Relaxed structures: Pb(111) on LiTaO3(11−20) (lithium niobate structure)

The metal film is strained to fit the substrate, and the learned potential PET-MAD placed it. DFT then relaxed the substrate's upper half and the film's two nearest planes, with the rest of the film rigid.

The interface (24 Li, 72 O, 44 Pb and 24 Ta atoms), relaxed in r2SCAN+rVV10:
164
Lattice="-7.9607 -5.4349 0 6.5166 -10.8698 0 0 0 32.733" pbc="T T F"
Li -0.186 -12.388 5.5
Li 0.296 -6.953 5.5
Li 0.777 -1.518 5.5
O 1.051 -10.723 5.868
O -5.947 -5.289 5.868
O 1.532 -5.289 5.868
O -1.17 -13.94 6.185
O -0.689 -8.505 6.185
O -0.208 -3.07 6.185
O -1.536 -11.419 6.548
O -1.054 -5.984 6.548
O -0.573 -0.55 6.548
Ta -0.63 -15.585 7.097
O 3.294 -12.823 7.128
Ta -0.148 -10.15 7.097
O -3.704 -7.388 7.128
O 3.775 -7.388 7.128
Ta 0.333 -4.715 7.097
Li 2.482 -11.136 7.16
Li -4.516 -5.701 7.16
Li 2.963 -5.701 7.16
Ta -2.41 -12.964 7.436
Ta -1.928 -7.529 7.436
Ta -1.447 -2.094 7.436
O -2.356 -14.774 8.319
O 0.719 -11.593 8.332
O -1.874 -9.339 8.319
O -6.279 -6.158 8.332
O 1.2 -6.158 8.332
O -1.393 -3.904 8.319
Li 1.739 -13.279 8.436
Li -5.259 -7.844 8.436
Li 2.22 -7.844 8.436
O 0.288 -14.503 8.541
O 0.769 -9.068 8.541
O 1.25 -3.633 8.541
O -2.088 -12.131 9.078
O -1.607 -6.696 9.078
O -1.125 -1.261 9.078
O -4.372 -10.392 9.152
O 3.107 -10.392 9.152
O -3.891 -4.957 9.152
Ta 1.181 -10.577 9.916
Ta -2.632 -10.341 9.919
Ta 4.847 -10.341 9.919
Ta -5.816 -5.142 9.916
Ta 1.663 -5.142 9.916
Ta -2.151 -4.906 9.919
Li -1.125 -13.623 9.97
Li -0.643 -8.188 9.97
Li -0.162 -2.754 9.97
O -1.102 -15.787 10.551
O -0.621 -10.352 10.551
O -0.139 -4.917 10.551
O -2.758 -8.691 10.812
O 4.721 -8.691 10.812
O -2.277 -3.256 10.812
O 1.575 -12.18 10.851
O -5.425 -6.745 10.854
O 2.056 -6.746 10.853
O -3.031 -11.36 11.549
O 4.448 -11.363 11.547
O 1.851 -9.471 11.462
O -2.549 -5.939 11.543
O -5.145 -4.042 11.46
O 2.329 -4.037 11.461
O -0.864 -13.096 11.817
O -0.379 -7.665 11.828
O 0.097 -2.218 11.811
Ta 0.955 -13.338 12.423
Li -0.956 -10.863 12.381
Ta -6.048 -7.896 12.427
Ta 1.443 -7.892 12.425
Li -0.463 -5.468 12.363
Li -7.938 -5.446 12.366
Ta -2.795 -13.065 12.483
Li 2.735 -10.935 12.475
Ta -2.323 -7.654 12.49
Li -4.274 -5.509 12.485
Li 3.215 -5.484 12.501
Ta -1.833 -2.203 12.477
O 2.86 -13.049 13.074
O -4.145 -7.616 13.087
O 3.346 -7.601 13.085
O 0.693 -11.437 13.277
O -1.937 -9.43 13.338
O 5.563 -9.419 13.317
O -6.301 -6 13.287
O 1.19 -5.992 13.294
O -1.437 -4 13.29
O 0.568 -14.13 14.117
O -2.147 -12.128 14.061
O 1.063 -8.695 14.123
O -1.662 -6.704 14.053
O 1.499 -3.265 14.112
O -1.174 -1.267 14.054
O 3.08 -10.463 14.495
O -3.935 -5.029 14.536
O -4.412 -10.425 14.561
Ta 1.149 -10.69 14.904
Ta 4.998 -10.225 14.904
Ta -5.875 -5.271 14.939
Ta 1.601 -5.234 14.937
Ta -2.015 -4.778 14.885
Li 2.495 -13.469 15.048
Ta -2.496 -10.22 14.965
Li -1.039 -13.424 15.126
Li -4.493 -8.017 15.102
Li -0.572 -8.022 15.095
Li 3.01 -7.971 15.08
Li -0.114 -2.557 15.174
O -1.119 -15.668 15.607
O -0.614 -10.231 15.591
O -0.173 -4.836 15.603
O -2.819 -8.664 15.847
O -2.351 -3.254 15.802
O 1.433 -12.143 15.941
O 4.597 -8.738 15.865
O -5.636 -6.742 15.943
O 1.869 -6.712 15.955
Pb -3.201 -11.35 18.27
Pb -2.323 -7.716 18.285
Pb 2.015 -3.543 18.305
Pb 2.606 -12.702 18.355
Pb 3.595 -9.334 18.388
Pb 1.085 -6.937 18.398
Pb -4.703 -5.185 18.377
Pb -0.555 -1.053 18.364
Pb -0.819 -13.771 18.472
Pb 0.084 -10.226 18.496
Pb -1.375 -4.371 18.462
Pb -3.828 -9.353 20.897
Pb -6.278 -6.879 20.861
Pb 1.143 -14.198 21.116
Pb -1.395 -11.784 21.078
Pb 5.643 -9.884 21.054
Pb 3.121 -7.36 21.134
Pb -2.855 -5.8 21.139
Pb 0.628 -4.875 21.136
Pb 2.102 -10.793 21.175
Pb -0.405 -8.295 21.213
Pb -1.891 -2.359 21.158
Pb -2.844 -13.165 23.965
Pb 0.643 -12.177 23.965
Pb 4.131 -11.188 23.965
Pb -1.858 -9.706 23.965
Pb 1.63 -8.718 23.965
Pb -4.359 -7.236 23.965
Pb -0.871 -6.248 23.965
Pb 2.616 -5.259 23.965
Pb -6.859 -4.765 23.965
Pb -3.372 -3.777 23.965
Pb 0.115 -2.789 23.965
Pb -0.848 -13.659 26.825
Pb 2.639 -12.671 26.825
Pb -3.349 -11.188 26.825
Pb 0.138 -10.2 26.825
Pb 3.626 -9.212 26.825
Pb -5.85 -8.718 26.825
Pb -2.363 -7.73 26.825
Pb 1.125 -6.742 26.825
Pb -4.863 -5.259 26.825
Pb -1.376 -4.271 26.825
Pb -0.39 -0.813 26.825

The strained film alone (44 Pb atoms), relaxed in r2SCAN+rVV10:
44
Lattice="-7.9607 -5.4349 0 6.5166 -10.8698 0 0 0 32.733" pbc="T T F"
Pb -0.846 -13.776 18.412
Pb 2.645 -12.813 18.41
Pb -3.357 -11.305 18.428
Pb 0.141 -10.317 18.413
Pb 3.599 -9.368 18.414
Pb -5.817 -8.803 18.431
Pb -2.381 -7.872 18.411
Pb 1.124 -6.873 18.425
Pb -4.862 -5.401 18.424
Pb -1.388 -4.4 18.412
Pb -0.394 -0.973 18.419
Pb 1.16 -14.263 21.071
Pb -1.323 -11.789 21.076
Pb 2.158 -10.803 21.074
Pb 5.631 -9.826 21.069
Pb -3.834 -9.315 21.101
Pb -0.346 -8.332 21.083
Pb 3.152 -7.344 21.07
Pb -6.343 -6.846 21.117
Pb -2.846 -5.869 21.076
Pb 0.641 -4.883 21.071
Pb -1.868 -2.415 21.082
Pb -2.844 -13.165 23.965
Pb 0.643 -12.177 23.965
Pb 4.131 -11.188 23.965
Pb -1.858 -9.706 23.965
Pb 1.63 -8.718 23.965
Pb -4.359 -7.236 23.965
Pb -0.871 -6.248 23.965
Pb 2.616 -5.259 23.965
Pb -6.859 -4.765 23.965
Pb -3.372 -3.777 23.965
Pb 0.115 -2.789 23.965
Pb -0.848 -13.659 26.825
Pb 2.639 -12.671 26.825
Pb -3.349 -11.188 26.825
Pb 0.138 -10.2 26.825
Pb 3.626 -9.212 26.825
Pb -5.85 -8.718 26.825
Pb -2.363 -7.73 26.825
Pb 1.125 -6.742 26.825
Pb -4.863 -5.259 26.825
Pb -1.376 -4.271 26.825
Pb -0.39 -0.813 26.825

The substrate's slab alone (24 Li, 72 O and 24 Ta atoms), relaxed in r2SCAN+rVV10:
120
Lattice="-7.9607 -5.4349 0 6.5166 -10.8698 0 0 0 32.733" pbc="T T F"
Li -0.186 -12.388 5.5
Li 0.296 -6.953 5.5
Li 0.777 -1.518 5.5
O 1.051 -10.723 5.868
O -5.947 -5.289 5.868
O 1.532 -5.289 5.868
O -1.17 -13.94 6.185
O -0.689 -8.505 6.185
O -0.208 -3.07 6.185
O -1.536 -11.419 6.548
O -1.054 -5.984 6.548
O -0.573 -0.55 6.548
Ta -0.63 -15.585 7.097
O 3.294 -12.823 7.128
Ta -0.148 -10.15 7.097
O -3.704 -7.388 7.128
O 3.775 -7.388 7.128
Ta 0.333 -4.715 7.097
Li 2.482 -11.136 7.16
Li -4.516 -5.701 7.16
Li 2.963 -5.701 7.16
Ta -2.41 -12.964 7.436
Ta -1.928 -7.529 7.436
Ta -1.447 -2.094 7.436
O -2.356 -14.774 8.319
O 0.719 -11.593 8.332
O -1.874 -9.339 8.319
O -6.279 -6.158 8.332
O 1.2 -6.158 8.332
O -1.393 -3.904 8.319
Li 1.739 -13.279 8.436
Li -5.259 -7.844 8.436
Li 2.22 -7.844 8.436
O 0.288 -14.503 8.541
O 0.769 -9.068 8.541
O 1.25 -3.633 8.541
O -2.088 -12.131 9.078
O -1.607 -6.696 9.078
O -1.125 -1.261 9.078
O -4.372 -10.392 9.152
O 3.107 -10.392 9.152
O -3.891 -4.957 9.152
Ta 1.181 -10.577 9.916
Ta -2.632 -10.341 9.919
Ta 4.847 -10.341 9.919
Ta -5.816 -5.142 9.916
Ta 1.663 -5.142 9.916
Ta -2.151 -4.906 9.919
Li -1.125 -13.623 9.97
Li -0.643 -8.188 9.97
Li -0.162 -2.754 9.97
O -1.102 -15.787 10.551
O -0.621 -10.352 10.551
O -0.139 -4.917 10.551
O -2.758 -8.691 10.812
O 4.721 -8.691 10.812
O -2.277 -3.256 10.812
O 1.568 -12.138 10.91
O -5.43 -6.703 10.91
O 2.05 -6.703 10.91
O -3.079 -11.374 11.518
O 4.4 -11.374 11.518
O 1.834 -9.456 11.465
O -2.598 -5.939 11.518
O -5.164 -4.021 11.465
O 2.316 -4.021 11.465
O -0.848 -13.051 11.838
O -0.367 -7.616 11.838
O 0.115 -2.181 11.838
Li 2.619 -11.042 12.31
Li -4.379 -5.607 12.31
Li 3.101 -5.607 12.31
Li -0.876 -10.903 12.387
Li -7.874 -5.468 12.387
Li -0.394 -5.468 12.387
Ta 0.943 -13.374 12.514
Ta -2.8 -13.06 12.47
Ta -6.055 -7.939 12.514
Ta 1.424 -7.939 12.514
Ta -2.318 -7.625 12.47
Ta -1.837 -2.19 12.47
O 2.87 -13.105 13.117
O -4.128 -7.67 13.117
O 3.351 -7.67 13.117
O 0.819 -11.449 13.346
O -1.871 -9.419 13.286
O 5.608 -9.419 13.286
O -6.179 -6.014 13.346
O 1.3 -6.014 13.346
O -1.389 -3.985 13.286
O -2.184 -12.046 13.993
O -1.703 -6.611 13.993
O -1.221 -1.176 13.993
O 0.446 -14.178 14.15
O 0.928 -8.743 14.15
O 1.409 -3.308 14.15
O -4.336 -10.209 14.923
O 3.143 -10.209 14.923
Ta -2.37 -10.136 14.927
Ta 5.109 -10.136 14.927
O -3.855 -4.774 14.923
Ta -1.889 -4.701 14.927
Ta 1.19 -10.748 15.025
Ta -5.807 -5.314 15.025
Ta 1.672 -5.314 15.025
Li -1.122 -13.117 15.247
Li -0.641 -7.682 15.247
Li -0.159 -2.247 15.247
Li -4.203 -8.036 15.277
Li 3.276 -8.036 15.277
Li -3.721 -2.601 15.277
O -1.11 -16.071 15.698
O -0.629 -10.636 15.698
O -0.148 -5.201 15.698
O -2.366 -8.563 15.828
O 5.113 -8.563 15.828
O -1.885 -3.128 15.828
O 1.603 -12.211 15.951
O -5.395 -6.776 15.951
O 2.084 -6.776 15.951

The strained film alone (44 Pb atoms), relaxed in r2SCAN+rVV10:
44
Lattice="-7.9607 -5.4349 0 6.5166 -10.8698 0 0 0 32.733" pbc="T T F"
Pb -0.621 -13.998 18.28
Pb 2.866 -13.01 18.28
Pb -3.122 -11.527 18.28
Pb 0.365 -10.539 18.28
Pb 3.853 -9.551 18.28
Pb -5.623 -9.057 18.28
Pb -2.136 -8.069 18.28
Pb 1.352 -7.081 18.28
Pb -4.636 -5.598 18.28
Pb -1.149 -4.61 18.28
Pb -0.163 -1.152 18.28
Pb -1.098 -12.028 20.951
Pb 2.389 -11.04 20.951
Pb 5.876 -10.051 20.951
Pb -3.599 -9.557 20.951
Pb -0.112 -8.569 20.951
Pb 3.375 -7.581 20.951
Pb -6.1 -7.087 20.951
Pb -2.613 -6.099 20.951
Pb 0.874 -5.111 20.951
Pb -5.114 -3.628 20.951
Pb -1.627 -2.64 20.951
Pb -2.591 -13.424 23.828
Pb 0.896 -12.436 23.828
Pb 4.383 -11.448 23.828
Pb -1.605 -9.966 23.828
Pb 1.882 -8.978 23.828
Pb -4.106 -7.495 23.828
Pb -0.619 -6.507 23.828
Pb 2.869 -5.519 23.828
Pb -6.607 -5.025 23.828
Pb -3.119 -4.037 23.828
Pb 0.368 -3.049 23.828
Pb -0.595 -13.918 26.688
Pb 2.892 -12.93 26.688
Pb -3.096 -11.448 26.688
Pb 0.391 -10.46 26.688
Pb 3.878 -9.472 26.688
Pb -5.597 -8.978 26.688
Pb -2.11 -7.989 26.688
Pb 1.377 -7.001 26.688
Pb -4.611 -5.519 26.688
Pb -1.123 -4.531 26.688
Pb -0.137 -1.072 26.688
